Relaxed point defects in Ca6Sn2NF (Fm-3m)

Each is one defect in a periodic cell, named by the atoms that it adds and removes. Nearby atoms may have rearranged, and its site needn't be the most stable one. Unless it was free, the lattice is the bulk crystal's, which may come from another functional.

One interstitial Sn atom (Ca30F5N5Sn11, charge -1, atomic moments summing to 0.5 μB), loosely relaxed in r2SCAN:
51
Lattice="0 9.7804 0 -9.7804 4.8902 -4.8902 -4.8902 4.8902 9.7804" pbc="T T T"
Ca -9.499 7.18 -4.587
Ca -9.974 14.371 -2.561
Sn -7.334 5.986 -2.451
Sn -7.335 12.218 -2.452
Sn -7.327 8.689 -2.448
Ca -4.693 4.594 -2.339
Ca -9.966 10.068 -2.303
Ca -5.167 7.187 -0.312
Ca -9.465 7.469 -0.287
Ca -2.505 4.909 0.025
Ca -2.382 9.8 -0.033
N -4.81 4.791 0.063
Ca -12.146 9.669 0.076
N -9.843 9.874 0.081
F -4.785 9.921 0.107
F -9.88 14.53 0.096
Ca -7.187 4.593 0.185
Ca -7.456 10.068 0.191
Ca -9.965 12.164 0.167
Ca -4.719 12.281 0.193
Ca -4.813 5.001 2.37
Sn -7.295 7.337 2.367
Ca -9.811 9.752 2.384
Sn -12.241 17.108 2.35
Sn -2.368 2.447 2.484
Sn -2.53 7.338 2.465
Ca -4.844 9.694 2.521
Sn -12.268 12.226 2.514
Sn -7.312 12.217 2.531
Ca -9.746 14.645 2.5
Ca -9.589 7.273 4.718
Ca -12.369 9.48 4.697
Ca -12.101 14.955 4.697
F -9.675 9.641 4.79
Ca -7.25 9.857 4.84
Ca -7.41 14.559 4.807
N -9.713 14.766 4.802
F -4.89 4.883 4.885
Ca -4.889 7.427 4.885
N -4.886 9.777 4.886
Ca -2.523 9.855 4.93
Ca -4.887 12.129 4.886
Ca -10.086 12.357 5.16
Ca -9.586 14.958 7.188
Sn -7.243 7.342 7.308
Ca -4.93 9.693 7.251
Sn -7.406 12.228 7.289
Ca -4.967 5 7.399
Ca -5.053 12.279 9.575
F -4.989 9.924 9.661
N -4.967 14.572 9.706

One interstitial Ca atom (Ca31F5N5Sn10, charge +2), loosely relaxed in r2SCAN:
51
Lattice="0 9.7804 0 -9.7804 4.8902 -4.8902 -4.8902 4.8902 9.7804" pbc="T T T"
N -9.8 14.707 -4.683
Ca -9.737 6.455 -2.893
Sn -7.262 12.067 -2.403
Ca -9.835 13.619 -2.39
Ca -4.882 4.847 -2.329
Sn -7.08 7.442 -2.312
Ca -9.809 9.844 -2.242
F -9.802 14.508 -0.11
N -4.93 4.845 0.013
Ca -2.566 4.824 0.043
Ca -7.284 4.88 -0.015
Ca -4.853 7.21 0.045
Ca -4.957 12.274 0.043
Ca -12.177 9.743 0.057
N -9.802 9.723 0.111
Ca -7.431 9.71 0.076
F -4.842 9.76 0.077
Ca -2.388 9.765 0.09
Ca -9.813 7.413 0.26
Ca -9.773 12.035 0.328
Ca -5.003 4.872 2.383
Sn -12.229 12.187 2.443
Sn -2.66 2.523 2.519
Sn -2.586 7.153 2.482
Sn -7.366 7.289 2.489
Ca -9.806 9.712 2.479
Ca -4.947 9.715 2.543
Sn -7.361 12.178 2.498
Sn -12.253 17.087 2.485
Ca -9.812 14.62 2.593
Ca -9.82 7.192 4.921
Ca -4.917 7.382 4.938
Ca -7.268 9.723 4.905
Ca -2.552 9.748 4.861
N -4.903 9.756 4.871
Ca -4.968 12.126 4.854
Ca -9.75 12.276 4.933
N -9.797 14.621 4.918
Ca -7.444 14.654 4.904
F -4.942 4.851 4.974
F -9.83 9.748 4.95
Ca -12.325 9.76 4.958
Ca -12.15 14.583 4.957
Ca -4.88 9.887 7.18
Sn -7.404 7.306 7.293
Ca -9.706 14.654 7.294
Ca -4.931 4.75 7.416
Sn -7.332 12.199 7.366
Ca -4.957 7.362 9.147
F -4.926 9.74 9.646
Ca -4.906 12.197 9.601

One interstitial Ca atom (Ca31F5N5Sn10, charge +1, atomic moments summing to 0.4 μB), relaxed in r2SCAN:
51
Lattice="0 9.7804 0 -9.7804 4.8902 -4.8902 -4.8902 4.8902 9.7804" pbc="T T T"
N -9.797 4.956 -4.735
Ca -9.629 6.714 -2.997
Sn -7.327 12.117 -2.401
Ca -9.883 13.842 -2.354
Ca -4.881 4.846 -2.315
Ca -9.789 9.853 -2.252
Sn -6.983 7.422 -2.243
N -4.912 4.827 0.034
Ca -7.287 4.883 0.001
Ca -12.164 9.71 0.046
Ca -2.547 4.798 0.051
Ca -4.802 7.198 0.064
N -9.795 9.692 0.099
Ca -7.424 9.675 0.063
F -4.821 9.774 0.095
Ca -2.375 9.795 0.099
Ca -4.964 12.264 0.057
F -9.841 14.404 0.126
Ca -9.801 7.353 0.178
Ca -9.765 12.012 0.305
Ca -4.988 4.858 2.394
Sn -12.234 12.159 2.444
Sn -2.642 2.466 2.539
Sn -2.548 7.172 2.495
Sn -7.368 7.272 2.49
Ca -9.804 9.674 2.455
Ca -4.939 9.706 2.55
Sn -7.375 12.155 2.501
Sn -12.249 17.078 2.474
Ca -9.823 14.597 2.588
Ca -4.984 12.113 4.826
Ca -9.865 7.182 4.918
Ca -4.913 7.377 4.94
F -9.832 9.74 4.941
Ca -7.274 9.705 4.902
N -4.909 9.746 4.873
Ca -2.548 9.736 4.893
Ca -9.755 12.266 4.948
N -9.817 14.611 4.924
Ca -7.46 14.651 4.898
F -4.946 4.835 4.964
Ca -12.333 9.771 4.96
Ca -12.184 14.546 4.967
Ca -4.897 9.94 7.179
Sn -7.456 7.302 7.258
Ca -9.72 14.661 7.299
Ca -4.92 4.692 7.406
Sn -7.32 12.208 7.365
Ca -5.014 7.327 9.038
F -4.945 9.83 9.551
Ca -4.902 12.231 9.669

F in place of one N atom (Ca30F6N4Sn10, charge +2), relaxed in r2SCAN:
50
Lattice="0 9.7804 0 -9.7804 4.8902 -4.8902 -4.8902 4.8902 9.7804" pbc="T T T"
F -9.778 9.786 -4.89
Sn -7.372 7.288 -2.494
Sn -7.371 12.262 -2.489
Ca -9.784 14.666 -2.388
Ca -4.879 4.889 -2.345
Ca -9.763 9.78 -2.34
Ca -7.245 4.892 0.027
N -4.892 4.891 0.002
Ca -2.55 4.885 0.012
Ca -4.913 7.243 0.001
Ca -9.778 7.43 0.028
Ca -12.119 9.785 -0.021
N -9.776 9.782 0.004
Ca -7.425 9.776 -0.007
F -4.878 9.781 -0.02
Ca -2.494 9.782 -0.001
Ca -9.771 12.135 0.032
Ca -4.917 12.318 -0.001
F -9.794 14.671 -0.003
Sn -2.401 2.396 2.405
Ca -4.886 4.892 2.354
Sn -7.335 7.336 2.443
Sn -2.396 7.377 2.405
Ca -9.746 9.779 2.358
Sn -7.328 12.224 2.444
Ca -4.92 9.779 2.535
Sn -12.265 12.183 2.48
Ca -9.776 14.67 2.541
Sn -12.259 17.146 2.475
F -4.869 4.893 4.898
Ca -9.748 7.244 4.888
Ca -4.894 7.429 4.856
F -14.661 9.782 4.881
Ca -12.176 9.772 4.885
F -9.788 9.78 4.911
Ca -7.241 9.783 4.896
N -4.889 9.783 4.888
Ca -2.547 9.772 4.91
Ca -4.886 12.136 4.86
Ca -14.665 12.269 4.888
Ca -9.753 12.319 4.887
Ca -12.116 14.676 4.875
N -9.774 14.672 4.891
Ca -7.421 14.667 4.862
Ca -4.904 9.78 7.232
Ca -9.788 14.669 7.237
Ca -4.878 4.888 7.293
Sn -7.293 7.291 7.373
Sn -7.296 12.263 7.374
Ca -4.89 12.196 9.778

F in place of one Sn atom (Ca30F6N5Sn9, charge +3), loosely relaxed in r2SCAN:
50
Lattice="0 9.7804 0 -9.7804 4.8902 -4.8902 -4.8902 4.8902 9.7804" pbc="T T T"
N -9.766 4.89 -4.863
F -9.71 9.766 -4.836
Ca -9.909 14.5 -2.514
Sn -7.34 12.21 -2.414
Ca -4.778 4.763 -2.336
Ca -9.933 9.972 -2.306
Ca -2.484 4.772 0.008
N -4.875 4.876 0.016
N -9.776 9.808 0.025
F -4.896 9.813 0.002
Ca -2.335 9.916 -0.005
F -9.719 14.687 -0.02
Ca -4.69 7.233 0.147
Ca -9.936 7.454 0.149
Ca -12.169 9.867 0.082
Ca -9.799 12.18 0.069
Ca -4.89 12.296 0.061
Ca -7.22 4.788 0.186
Ca -7.439 9.911 0.163
Sn -7.343 7.341 2.299
Ca -4.817 4.87 2.409
Ca -9.82 9.862 2.4
Sn -12.247 12.275 2.415
Sn -12.267 17.14 2.436
Sn -2.286 2.458 2.459
Sn -2.456 7.346 2.477
Ca -4.857 9.799 2.549
Sn -7.313 12.234 2.484
Ca -9.801 14.619 2.545
Ca -9.649 7.269 4.801
Ca -12.157 14.976 4.766
F -4.896 4.888 4.891
Ca -4.97 7.437 4.861
Ca -12.308 9.611 4.858
Ca -2.556 9.748 4.92
F -9.814 9.781 4.916
N -4.905 9.803 4.891
Ca -7.259 9.919 4.881
Ca -4.829 12.153 4.94
Ca -10.07 12.304 4.942
Ca -7.453 14.52 4.871
N -9.843 14.677 4.921
Ca -14.362 12.103 4.966
F -12.086 11.601 5.959
Ca -4.922 9.719 7.244
Sn -7.319 7.342 7.297
Ca -9.656 14.863 7.25
Ca -4.918 4.965 7.421
Sn -7.482 12.239 7.36
Ca -5.036 12.321 9.702

F in place of one Sn atom (Ca30F6N5Sn9, charge +1), relaxed in r2SCAN:
50
Lattice="0 9.7804 0 -9.7804 4.8902 -4.8902 -4.8902 4.8902 9.7804" pbc="T T T"
F -9.782 9.721 -4.839
Ca -9.856 14.583 -2.51
Sn -7.361 12.167 -2.44
Ca -4.843 4.802 -2.335
Ca -9.861 9.85 -2.322
Ca -0.092 2.319 -0.018
Ca -7.26 4.815 0.025
N -4.91 4.861 0.009
Ca -2.545 4.853 0.026
Ca -9.804 7.408 -0.004
F -4.934 9.727 -0.007
Ca -2.403 9.734 -0.028
N -0.032 9.747 0.016
Ca -12.175 9.756 0.041
N -9.811 9.77 0.027
Ca -4.876 12.26 -0.006
F -9.821 14.638 0.018
Ca -4.87 7.21 0.111
Ca -7.458 9.838 0.11
Ca -9.836 12.136 0.085
Ca -4.894 4.825 2.381
Sn -7.332 7.355 2.401
Ca -9.831 9.764 2.391
Sn -2.425 2.42 2.46
Sn -2.465 7.314 2.477
Sn -12.255 12.212 2.524
Sn -7.331 12.214 2.46
Ca -9.744 14.73 2.509
Sn -12.25 17.105 2.452
Ca -4.878 9.786 2.55
N -9.701 14.761 4.8
F -4.899 4.869 4.906
Ca -9.751 7.266 4.881
Ca -4.899 7.408 4.882
Ca -12.359 9.679 4.877
F -9.841 9.808 4.937
Ca -7.263 9.782 4.885
N -4.91 9.766 4.911
Ca -2.554 9.778 4.939
Ca -4.914 12.121 4.923
Ca -9.768 12.356 4.852
Ca -12.086 14.659 4.87
Ca -7.411 14.703 4.866
F -11.296 13.103 6.332
Ca -9.816 14.624 7.179
Sn -7.334 7.325 7.335
Ca -4.917 9.743 7.268
Ca -4.928 4.872 7.424
Sn -7.407 12.189 7.356
Ca -4.918 12.267 9.76

F in place of one Sn atom (Ca30F6N5Sn9, charge +2, atomic moments summing to 0.2 μB), loosely relaxed in r2SCAN:
50
Lattice="0 9.7804 0 -9.7804 4.8902 -4.8902 -4.8902 4.8902 9.7804" pbc="T T T"
N -9.762 4.894 -4.865
F -9.715 9.777 -4.834
Ca -9.877 14.524 -2.508
Sn -7.344 12.262 -2.404
Ca -4.812 4.792 -2.33
Ca -9.885 9.934 -2.309
Ca -0.161 7.433 -0.072
Ca -2.495 4.766 0.014
N -4.884 4.893 0.019
N -9.78 9.812 0.028
F -4.892 9.824 0.018
Ca -2.332 9.942 0.011
F -9.74 14.686 -0.003
Ca -4.732 7.25 0.125
Ca -9.887 7.453 0.091
Ca -7.433 9.838 0.1
Ca -12.157 9.861 0.072
Ca -9.782 12.177 0.072
Ca -4.912 12.31 0.065
Ca -7.232 4.846 0.17
Ca -4.837 4.883 2.405
Sn -7.346 7.342 2.37
Ca -9.791 9.834 2.389
Sn -12.245 12.273 2.403
Sn -12.256 17.132 2.427
Sn -2.33 2.461 2.47
Sn -2.451 7.345 2.467
Sn -7.328 12.237 2.476
Ca -4.88 9.801 2.553
Ca -9.812 14.644 2.551
Ca -9.633 7.269 4.836
Ca -12.302 9.561 4.828
Ca -12.157 14.975 4.817
F -4.896 4.89 4.899
Ca -4.98 7.437 4.861
Ca -2.552 9.747 4.906
F -9.803 9.768 4.906
N -4.907 9.803 4.898
Ca -7.262 9.908 4.892
Ca -4.831 12.153 4.939
Ca -10.062 12.303 4.924
Ca -7.457 14.53 4.878
N -9.841 14.679 4.93
Ca -14.308 12.1 5
F -12.052 11.549 5.851
Sn -7.329 7.345 7.321
Ca -4.912 9.716 7.252
Ca -9.701 14.821 7.271
Ca -4.925 4.977 7.426
Sn -7.469 12.24 7.363

F in place of one Ca atom (Ca29F6N5Sn10, charge -1), loosely relaxed in r2SCAN:
50
Lattice="0 9.7804 0 -9.7804 4.8902 -4.8902 -4.8902 4.8902 9.7804" pbc="T T T"
Ca -9.929 14.913 -2.591
Ca -9.902 9.693 -2.394
Sn -7.492 12.28 -2.394
Ca -5.007 4.976 -2.34
Sn -7.389 7.422 -2.226
Ca -9.906 12.191 -0.098
Ca -2.546 4.75 0.005
Ca -7.338 4.878 -0.043
N -4.963 4.921 0.044
F -0.1 5.065 0.018
Ca -4.748 7.295 -0.007
Ca -9.891 7.47 0.038
Ca -0.071 7.492 0.014
N -0.124 9.75 0.024
N -9.902 9.819 -0.007
Ca -7.538 9.848 0.002
F -4.983 9.898 0.016
Ca -2.36 10.075 0.002
Ca -5.04 12.346 -0.012
F -9.888 14.74 0.003
Sn -7.285 7.282 2.247
Ca -4.938 4.826 2.395
Sn -2.572 7.383 2.445
Ca -9.977 9.918 2.367
Sn -12.274 12.311 2.371
Sn -12.324 17.165 2.448
Sn -2.627 2.509 2.531
Ca -4.947 9.895 2.55
Sn -7.449 12.252 2.479
Ca -9.933 14.667 2.528
F -8.836 8.638 3.802
Ca -4.942 7.457 4.846
Ca -2.475 4.925 4.9
F -5.009 4.959 4.904
N -4.998 9.806 4.92
Ca -2.638 9.853 4.912
Ca -9.82 12.391 4.924
Ca -12.336 14.523 4.913
N -9.928 14.73 4.89
Ca -7.555 14.76 4.935
Ca -10.18 7.312 4.96
Ca -7.354 9.844 4.958
Ca -12.556 10.198 4.962
Ca -5.016 12.189 5.044
F -10.219 10.15 5.161
Sn -7.527 7.402 7.211
Ca -4.979 9.664 7.316
Sn -7.413 12.305 7.345
Ca -9.909 14.726 7.269
Ca -4.984 5.165 7.535

F in place of one Ca atom (Ca29F6N5Sn10, charge -3), loosely relaxed in r2SCAN:
50
Lattice="0 9.7804 0 -9.7804 4.8902 -4.8902 -4.8902 4.8902 9.7804" pbc="T T T"
Ca -9.515 14.689 -2.641
Ca -5.247 4.905 -2.505
Ca -9.809 9.775 -2.318
Sn -7.386 12.124 -2.329
Sn -7.448 7.53 -2.219
Ca -2.563 4.878 -0.149
Ca -4.916 12.305 -0.077
N -4.93 4.862 -0.044
Ca -4.945 7.222 -0.046
Ca -9.814 7.434 0.047
F -4.901 9.777 0.035
Ca -2.365 9.775 -0.003
N -0.129 9.777 -0.001
Ca -9.833 12.145 0.016
F -9.77 14.662 -0.018
Ca -7.282 4.88 0.075
N -9.893 9.8 0.077
Ca -7.531 9.79 0.164
Ca -4.884 4.867 2.312
Sn -12.283 12.328 2.318
Sn -2.47 2.452 2.408
Sn -7.29 7.234 2.428
Sn -2.455 7.306 2.397
Sn -12.26 17.022 2.36
Ca -10.12 9.795 2.474
Ca -4.899 9.761 2.494
Sn -7.36 12.224 2.467
Ca -9.834 14.646 2.547
F -9.255 9.287 4.467
Ca -2.419 4.89 4.831
N -4.857 9.78 4.831
Ca -2.506 9.775 4.769
F -4.883 4.871 4.857
Ca -9.907 7.233 4.91
Ca -4.912 7.408 4.859
Ca -7.202 9.786 4.88
Ca -14.516 12.06 4.897
Ca -4.886 12.142 4.878
Ca -10.033 12.249 4.905
Ca -7.485 14.626 4.933
Ca -12.203 14.687 4.915
N -9.863 14.651 4.906
Ca -14.528 17.277 4.894
F -11.075 10.431 5.414
Ca -4.845 9.765 7.206
Sn -7.334 7.305 7.322
Sn -7.366 12.201 7.307
Ca -9.875 14.635 7.274
Ca -4.71 4.893 7.516
F -4.883 9.78 9.751

F in place of one Ca atom (Ca29F6N5Sn10, charge -2, atomic moments summing to 0.5 μB), loosely relaxed in r2SCAN:
50
Lattice="0 9.7804 0 -9.7804 4.8902 -4.8902 -4.8902 4.8902 9.7804" pbc="T T T"
Ca -9.927 14.92 -2.592
Ca -9.885 9.672 -2.397
Sn -7.482 12.271 -2.394
Ca -5.005 4.963 -2.34
Sn -7.389 7.443 -2.255
Ca -9.889 12.186 -0.12
Ca -2.545 4.743 -0.005
Ca -7.321 4.913 -0.029
N -4.936 4.893 0.022
F -0.094 5.062 0.01
Ca -4.8 7.277 0.004
Ca -0.062 7.489 0.014
N -0.137 9.749 0.023
N -9.895 9.813 -0.011
Ca -7.531 9.824 0.017
F -4.966 9.883 0.024
Ca -2.371 10.06 -0.001
Ca -5.04 12.338 -0.024
F -9.87 14.744 0.002
Ca -9.875 7.465 0.059
Sn -7.232 7.233 2.279
Sn -12.283 12.312 2.347
Ca -4.932 4.832 2.374
Sn -2.543 7.375 2.447
Ca -10.007 9.946 2.355
Sn -12.333 17.155 2.443
Sn -2.624 2.496 2.544
Ca -4.938 9.88 2.549
Sn -7.444 12.248 2.467
Ca -9.915 14.665 2.531
F -8.972 8.787 3.887
Ca -4.93 7.45 4.831
Ca -2.472 4.912 4.881
F -4.997 4.955 4.912
Ca -10.176 7.306 4.95
Ca -7.333 9.804 4.932
N -4.979 9.8 4.916
Ca -2.628 9.854 4.912
Ca -9.788 12.395 4.942
Ca -12.325 14.518 4.903
N -9.926 14.725 4.889
Ca -7.546 14.786 4.916
Ca -12.584 10.262 4.958
Ca -5.021 12.182 5.033
F -10.319 10.225 5.233
Sn -7.528 7.393 7.224
Ca -4.985 9.662 7.312
Ca -9.904 14.726 7.268
Sn -7.422 12.293 7.35
Ca -5.006 5.144 7.527

N in place of one F atom (Ca30F4N6Sn10, charge -2), relaxed in r2SCAN:
50
Lattice="0 9.7804 0 -9.7804 4.8902 -4.8902 -4.8902 4.8902 9.7804" pbc="T T T"
F -9.776 9.784 -4.889
Ca -9.797 14.675 -2.555
Sn -7.367 7.304 -2.484
Sn -7.372 12.26 -2.48
Ca -4.897 9.784 -2.394
Ca -4.877 4.893 -2.335
Ca -9.757 9.782 -2.333
Ca -0.032 2.352 -0.009
Ca -7.22 4.896 -0.011
N -4.889 4.891 0
Ca -2.557 4.889 0.004
Ca -9.746 7.433 0.001
Ca -4.886 7.375 -0.001
Ca -0.033 7.435 -0.009
Ca -12.126 9.785 0.009
N -9.784 9.782 0.02
Ca -7.281 9.781 0.001
N -4.888 9.782 0.002
Ca -2.494 9.786 -0.004
Ca -9.745 12.131 0.004
Ca -4.89 12.191 -0.007
F -9.781 14.673 0
Ca -4.9 4.892 2.334
Ca -9.742 9.783 2.359
Ca -4.877 9.783 2.398
Sn -12.227 12.23 2.442
Sn -12.222 17.115 2.44
Sn -2.41 2.481 2.475
Sn -7.368 7.306 2.478
Sn -2.406 7.306 2.473
Sn -7.361 12.258 2.477
Ca -9.782 14.672 2.543
F -4.889 4.894 4.893
Ca -9.782 7.244 4.922
Ca -4.886 7.434 4.853
Ca -12.319 9.78 4.875
F -9.777 9.784 4.887
Ca -7.218 9.784 4.861
N -4.869 9.784 4.894
Ca -2.53 9.781 4.863
Ca -4.882 12.133 4.859
Ca -9.784 12.324 4.92
Ca -12.138 14.676 4.914
N -9.798 14.674 4.888
Ca -7.448 14.671 4.916
Ca -4.889 9.784 7.24
Sn -7.3 7.371 7.291
Sn -7.306 12.194 7.295
Ca -4.926 4.891 7.422
N -4.881 4.894 9.762

N in place of one Sn atom (Ca30F5N6Sn9, charge +1), loosely relaxed in r2SCAN:
50
Lattice="0 9.7804 0 -9.7804 4.8902 -4.8902 -4.8902 4.8902 9.7804" pbc="T T T"
F -9.769 9.765 -4.846
N -9.786 14.647 -4.847
Ca -9.837 14.582 -2.493
Sn -7.344 12.226 -2.378
Ca -4.804 4.797 -2.292
Ca -9.844 9.885 -2.284
Ca -9.79 7.416 0.039
N -9.756 9.769 0.046
F -9.755 14.678 0.045
Ca -7.212 4.831 0.117
Ca -2.49 4.847 0.072
N -4.864 4.886 0.056
Ca -4.819 7.239 0.102
Ca -12.14 9.754 0.095
Ca -7.403 9.828 0.099
F -4.88 9.782 0.056
Ca -2.337 9.816 0.056
Ca -9.761 12.151 0.128
Ca -4.849 12.296 0.099
Ca -4.852 4.89 2.431
Sn -7.324 7.329 2.443
Ca -9.747 9.727 2.395
Sn -12.255 12.228 2.396
Sn -2.371 2.445 2.514
Sn -7.324 12.222 2.491
Sn -12.242 17.121 2.488
Sn -2.441 7.343 2.561
Ca -4.875 9.767 2.581
Ca -9.753 14.734 2.563
N -12.23 12.222 4.672
F -4.898 4.879 4.93
Ca -9.842 7.264 4.923
F -9.802 9.796 4.915
Ca -7.27 9.815 4.91
N -4.909 9.798 4.927
Ca -12.303 9.879 4.868
Ca -14.572 12.146 4.882
Ca -4.899 12.147 4.913
Ca -9.899 12.314 4.875
Ca -12.157 14.563 4.871
Ca -7.447 14.63 4.908
N -9.783 14.698 4.923
Ca -14.608 17.199 4.911
Ca -4.954 7.428 4.951
Ca -2.542 9.813 4.967
Ca -4.966 9.817 7.266
Ca -9.708 14.749 7.27
Ca -4.97 4.848 7.448
Sn -7.343 7.327 7.368
Sn -7.413 12.224 7.425

N in place of one Sn atom (Ca30F5N6Sn9, charge +2, atomic moments summing to 0.2 μB), loosely relaxed in r2SCAN:
50
Lattice="0 9.7804 0 -9.7804 4.8902 -4.8902 -4.8902 4.8902 9.7804" pbc="T T T"
F -9.773 9.768 -4.836
N -9.797 14.642 -4.839
Ca -9.859 14.544 -2.489
Sn -7.329 12.228 -2.384
Ca -4.78 4.769 -2.289
Ca -9.868 9.922 -2.275
Ca -2.345 9.815 0.038
F -9.745 14.686 0.047
Ca -7.212 4.79 0.146
Ca -2.489 4.84 0.065
N -4.867 4.88 0.061
Ca -4.788 7.23 0.136
Ca -9.828 7.422 0.075
Ca -12.147 9.753 0.114
N -9.753 9.771 0.055
F -4.887 9.776 0.055
Ca -7.404 9.872 0.122
Ca -9.762 12.156 0.128
Ca -4.841 12.287 0.088
Ca -4.834 4.88 2.444
Sn -7.321 7.341 2.392
Ca -9.755 9.726 2.408
Sn -12.24 12.233 2.433
Sn -2.334 2.441 2.496
Sn -7.31 12.214 2.504
Sn -12.251 17.116 2.463
Sn -2.46 7.345 2.571
Ca -4.863 9.767 2.592
Ca -9.746 14.746 2.565
N -12.229 12.225 4.713
Ca -12.315 9.863 4.834
Ca -12.157 14.588 4.843
F -4.898 4.876 4.937
Ca -9.856 7.261 4.902
Ca -4.95 7.429 4.949
F -9.809 9.793 4.923
Ca -7.275 9.819 4.896
N -4.916 9.796 4.935
Ca -14.582 12.139 4.858
Ca -4.897 12.146 4.919
Ca -9.88 12.312 4.852
Ca -7.441 14.639 4.883
N -9.781 14.697 4.924
Ca -14.608 17.193 4.9
Ca -2.552 9.821 4.977
Sn -7.317 7.341 7.334
Ca -4.972 9.825 7.273
Ca -9.683 14.78 7.267
Sn -7.447 12.216 7.398
Ca -4.986 4.84 7.452

N in place of one Ca atom (Ca29F5N6Sn10, charge -1), relaxed in r2SCAN:
50
Lattice="0 9.7804 0 -9.7804 4.8902 -4.8902 -4.8902 4.8902 9.7804" pbc="T T T"
F -9.777 9.708 -4.757
Ca -9.433 14.65 -2.635
Ca -5.061 4.902 -2.379
Sn -7.281 7.383 -2.272
Ca -9.831 9.892 -2.324
Sn -7.315 12.195 -2.243
Ca -2.459 4.979 -0.092
Ca -9.677 7.488 -0.051
F -9.752 14.717 -0.053
N -4.878 4.938 0.016
Ca -4.885 7.287 -0.002
N -0.043 9.787 -0.009
Ca -12.131 9.935 -0.019
N -9.778 9.865 0.03
Ca -7.417 9.857 0.026
Ca -4.819 12.362 0.039
Ca -2.281 9.696 0.103
F -4.883 9.825 0.076
Ca -9.767 12.241 0.08
Ca -7.257 4.932 0.173
Sn -12.193 17.398 1.99
Sn -2.413 2.506 2.417
Ca -4.821 4.978 2.375
Sn -2.442 7.381 2.431
Ca -9.774 9.882 2.418
Sn -12.2 12.305 2.401
Sn -7.366 7.411 2.507
Sn -7.338 12.289 2.496
Ca -4.981 9.805 2.564
Ca -10.246 14.882 2.671
N -12.361 16.077 3.622
Ca -2.477 9.833 4.628
F -4.885 5.001 4.84
Ca -7.51 14.843 4.814
Ca -14.172 17.306 4.764
Ca -10.312 7.291 4.871
F -9.627 9.783 4.911
N -4.835 9.862 4.913
Ca -14.458 12.056 4.932
Ca -5.031 12.216 4.856
Ca -9.811 12.311 4.908
Ca -4.849 7.508 4.988
N -9.815 14.695 4.991
Ca -7.247 9.735 5.084
Ca -12.184 14.511 5.204
Ca -4.535 9.937 7.345
Sn -7.275 12.262 7.342
Ca -9.673 14.726 7.315
Sn -7.317 7.379 7.409
Ca -4.861 5.003 7.463

N in place of one Ca atom (Ca29F5N6Sn10, charge -3), loosely relaxed in r2SCAN:
50
Lattice="0 9.7804 0 -9.7804 4.8902 -4.8902 -4.8902 4.8902 9.7804" pbc="T T T"
F -9.727 9.709 -4.856
Ca -9.788 7.209 -4.847
Ca -9.656 14.68 -2.571
Ca -5.017 9.845 -2.502
Ca -4.982 4.891 -2.384
Sn -7.339 7.404 -2.342
Ca -9.682 9.848 -2.345
Sn -7.311 12.135 -2.221
Ca -2.252 9.601 -0.148
Ca -7.254 4.838 0.018
N -4.902 4.916 0.017
Ca -2.513 5.037 0.014
Ca -4.967 7.28 -0.017
Ca -9.731 7.424 -0.032
N -9.863 9.767 0.04
Ca -4.786 12.32 0.021
F -9.726 14.666 -0.03
N -0.066 0.055 0.076
F -4.92 9.769 0.069
Ca -9.85 12.124 0.074
Ca -7.512 9.83 0.23
Sn -12.239 16.832 2.199
Sn -12.2 12.376 2.33
Sn -2.451 2.455 2.418
Ca -4.964 4.927 2.378
Sn -7.376 7.336 2.482
Sn -2.465 7.342 2.463
Ca -10.231 9.727 2.549
Ca -4.842 9.78 2.531
Sn -7.343 12.253 2.495
Ca -9.703 14.658 2.568
N -11.95 8.594 3.681
Ca -2.387 4.841 4.674
F -4.851 4.906 4.801
Ca -2.531 9.806 4.822
Ca -12.162 14.444 4.837
Ca -10.23 7.438 4.851
Ca -7.278 9.706 4.85
N -4.904 9.791 4.883
Ca -5.023 12.172 4.919
Ca -9.787 12.281 4.936
N -9.853 14.675 4.922
Ca -13.852 17.496 4.892
Ca -4.861 7.41 4.976
F -9.589 9.859 4.984
Ca -7.496 14.824 5.084
Ca -4.979 9.802 7.267
Sn -7.38 12.213 7.315
Sn -7.355 7.387 7.386
Ca -4.05 4.894 7.748

N in place of one Ca atom (Ca29F5N6Sn10, charge -2, atomic moments summing to 0.5 μB), loosely relaxed in r2SCAN:
50
Lattice="0 9.7804 0 -9.7804 4.8902 -4.8902 -4.8902 4.8902 9.7804" pbc="T T T"
F -9.778 9.706 -4.753
Ca -9.418 14.658 -2.637
Ca -5.072 4.893 -2.369
Sn -7.283 7.39 -2.297
Ca -9.843 9.888 -2.319
Sn -7.306 12.199 -2.251
Ca -2.457 4.975 -0.109
Ca -9.676 7.49 -0.052
F -9.751 14.724 -0.054
N -4.877 4.933 0.023
Ca -4.896 7.28 -0.011
N -0.04 9.791 -0.007
Ca -12.132 9.922 -0.016
N -9.781 9.872 0.038
Ca -7.423 9.865 0.027
Ca -4.813 12.358 0.041
Ca -2.277 9.696 0.107
F -4.881 9.814 0.076
Ca -9.771 12.247 0.077
Ca -7.26 4.921 0.183
Sn -12.193 17.371 1.993
Sn -2.419 2.516 2.424
Ca -4.799 4.981 2.378
Sn -2.436 7.372 2.444
Ca -9.778 9.878 2.426
Sn -12.203 12.301 2.387
Sn -7.364 7.408 2.486
Sn -7.333 12.282 2.484
Ca -5 9.797 2.561
Ca -10.272 14.865 2.679
N -12.359 16.081 3.667
Ca -2.487 9.853 4.607
F -4.885 5.008 4.843
Ca -10.342 7.295 4.846
Ca -5.024 12.213 4.846
Ca -7.516 14.849 4.804
Ca -14.151 17.305 4.793
F -9.634 9.793 4.923
N -4.848 9.861 4.898
Ca -14.507 12.069 4.905
Ca -9.785 12.314 4.91
Ca -4.841 7.515 4.992
N -9.818 14.69 5
Ca -7.25 9.729 5.093
Ca -12.185 14.507 5.22
Ca -4.481 9.961 7.338
Sn -7.27 12.268 7.349
Ca -9.651 14.741 7.313
Sn -7.31 7.37 7.395
Ca -4.859 4.994 7.474
